Relaxed surfaces of Mg2CuAlSe4 (Pmn21)

Miller indices refer to the conventional cell with roughly a = 8.2 Å, b = 7.0 Å, c = 6.6 Å. A slab's termination, or an adsorbate's site, needn't be the most stable one. Unless it was free, the lattice is the bulk crystal's, which may come from another functional.

A (110) slab (4 Al, 4 Cu, 8 Mg and 16 Se atoms), relaxed in r2SCAN:
32
Lattice="6.6756 0 0 0 10.7679 0 0 0 24.0275" pbc="T T F"
Se 0.916 2.513 7.142
Se 4.087 10.579 7.551
Cu 3.094 1.937 7.839
Mg 6.409 0.558 8.117
Se 0.736 6.153 8.36
Se 4.342 3.817 8.772
Al 0.116 3.907 8.861
Mg 3.173 6.038 8.864
Al 3.394 10.008 9.722
Se 0.996 9.978 9.835
Mg 0.033 7.67 10.292
Se 4.137 7.785 10.373
Mg 3.382 3.035 11.046
Se 0.791 3.091 11.056
Se 4.284 0.685 11.431
Cu 0.047 0.765 11.442
Cu 3.384 6.926 12.586
Se 0.946 7.007 12.597
Se 4.129 4.601 12.972
Mg 0.045 4.656 12.981
Mg 3.37 0.022 13.735
Se 0.8 10.675 13.655
Se 4.334 8.482 14.193
Al 0.056 8.451 14.305
Mg 6.51 1.654 15.164
Al 3.454 3.785 15.166
Se 1.004 3.875 15.255
Se 4.074 1.538 15.667
Mg 3.072 7.133 15.91
Cu 6.432 5.754 16.188
Se 0.749 7.881 16.477
Se 4.253 5.179 16.886

A (120) slab (8 Al, 8 Cu, 16 Mg and 32 Se atoms), relaxed in r2SCAN:
64
Lattice="6.6756 0 0 0 17.7394 0 0 0 28.2536" pbc="T T F"
Se 4.059 0.704 7.049
Se 0.904 3.422 7.414
Mg 6.392 1.255 7.743
Cu 3.077 2.655 7.927
Se 4.026 14.791 8.637
Al 3.426 17.075 8.872
Se 1.003 17.181 8.952
Se 4.336 4.189 9.355
Al 0.111 4.218 9.476
Mg 6.3 15.169 9.507
Se 0.732 6.509 9.743
Mg 3.172 6.258 10.175
Se 4.026 11.09 10.248
Cu 3.56 13.463 10.607
Se 1.025 13.603 10.928
Se 4.29 0.303 10.951
Cu 0.054 0.366 10.986
Mg 3.387 2.679 11.218
Mg 6.275 11.539 11.174
Se 0.794 2.739 11.291
Mg 0.019 7.426 12.019
Se 4.12 7.565 12.094
Al 3.36 9.886 12.155
Se 0.969 9.774 12.323
Se 4.392 14.414 12.751
Al 0.114 14.518 12.951
Se 0.824 16.806 13.013
Mg 3.412 16.762 12.97
Se 4.139 3.719 13.5
Mg 0.058 3.715 13.552
Cu 3.355 6.051 13.915
Se 0.918 6.079 14.018
Se 4.256 10.727 14.236
Cu 0.018 10.755 14.338
Mg 3.396 13.092 14.702
Se 0.802 13.088 14.754
Se 4.162 0.001 15.241
Mg 0.074 0.044 15.284
Al 3.452 2.288 15.302
Se 1.054 2.393 15.503
Se 4.307 7.032 15.931
Al 0.022 6.92 16.099
Se 0.782 9.242 16.16
Mg 3.357 9.381 16.235
Mg 0.049 14.128 17.036
Se 4.132 14.068 16.962
Mg 2.937 5.268 17.08
Se 4.363 3.204 17.326
Cu 3.392 16.441 17.267
Se 0.952 16.504 17.302
Cu 0.222 3.344 17.646
Se 0.688 5.717 18.005
Mg 6.51 10.549 18.078
Se 4.07 10.297 18.511
Mg 2.962 1.638 18.747
Al 3.448 12.589 18.778
Se 0.998 12.617 18.899
Se 4.34 17.365 19.301
Al 0.088 17.471 19.382
Se 0.688 2.015 19.617
Cu 6.415 14.152 20.327
Mg 3.054 15.552 20.51
Se 4.242 13.385 20.839
Se 0.721 16.103 21.205

A (100) slab (4 Al, 4 Cu, 8 Mg and 16 Se atoms), relaxed in r2SCAN with the first 16 atoms held:
32
Lattice="6.6756 0 0 0 7.0499 0 0 0 28.5862" pbc="T T F"
Se 4.229 1.028 11.23
Cu 6.664 1.134 11.23
Se 0.94 5.935 11.23
Al 3.335 5.859 11.23
Se 4.08 4.768 13.242
Se 0.742 2.282 13.287
Mg 3.323 2.3 13.254
Mg 6.661 4.75 13.275
Se 4.277 1.115 15.299
Al 6.673 1.191 15.299
Cu 3.326 5.916 15.299
Se 0.891 6.022 15.299
Se 0.742 2.282 17.311
Mg 3.323 2.3 17.344
Mg 6.661 4.75 17.323
Se 4.08 4.768 17.357
Se 4.297 1.27 6.96
Se 0.916 6.046 7.054
Al 6.435 0.865 7.725
Cu 3.157 6.409 7.773
Mg 3.387 2.262 9.114
Mg 0.041 4.8 9.099
Se 0.792 2.342 9.244
Se 4.117 4.766 9.246
Se 4.222 1.022 19.394
Al 3.3 5.844 19.378
Se 0.89 5.939 19.406
Cu 0.067 1.308 19.492
Mg 6.449 4.221 20.929
Mg 2.939 2.485 21.026
Se 4.017 4.764 21.377
Se 0.621 2.049 21.698

A (010) slab (4 Al, 4 Cu, 8 Mg and 16 Se atoms), relaxed in r2SCAN:
32
Lattice="6.6756 0 0 0 8.1392 0 0 0 25.9702" pbc="T T F"
Se 3.984 2.003 6.971
Se 3.984 6.136 6.971
Mg 6.27 2.063 7.887
Mg 6.27 6.076 7.887
Al 3.393 0 8.106
Cu 3.541 4.07 8.193
Se 0.971 0 8.264
Se 0.998 4.07 8.524
Se 4.265 0 10.403
Cu 0.024 0 10.496
Se 4.382 4.07 10.544
Al 0.105 4.07 10.749
Mg 3.404 2.02 11.711
Mg 3.404 6.119 11.711
Se 0.814 2.022 11.782
Se 0.814 6.117 11.782
Se 4.152 2.047 14.189
Se 4.152 6.092 14.189
Mg 0.066 2.049 14.259
Mg 0.066 6.09 14.259
Al 3.443 0 15.221
Se 1.044 0 15.426
Cu 3.362 4.07 15.474
Se 0.927 4.07 15.568
Se 4.336 0 17.446
Se 4.308 4.07 17.707
Cu 0.203 0 17.777
Al 0.055 4.07 17.865
Mg 2.932 2.006 18.083
Mg 2.932 6.133 18.083
Se 0.646 2.067 19
Se 0.646 6.072 19
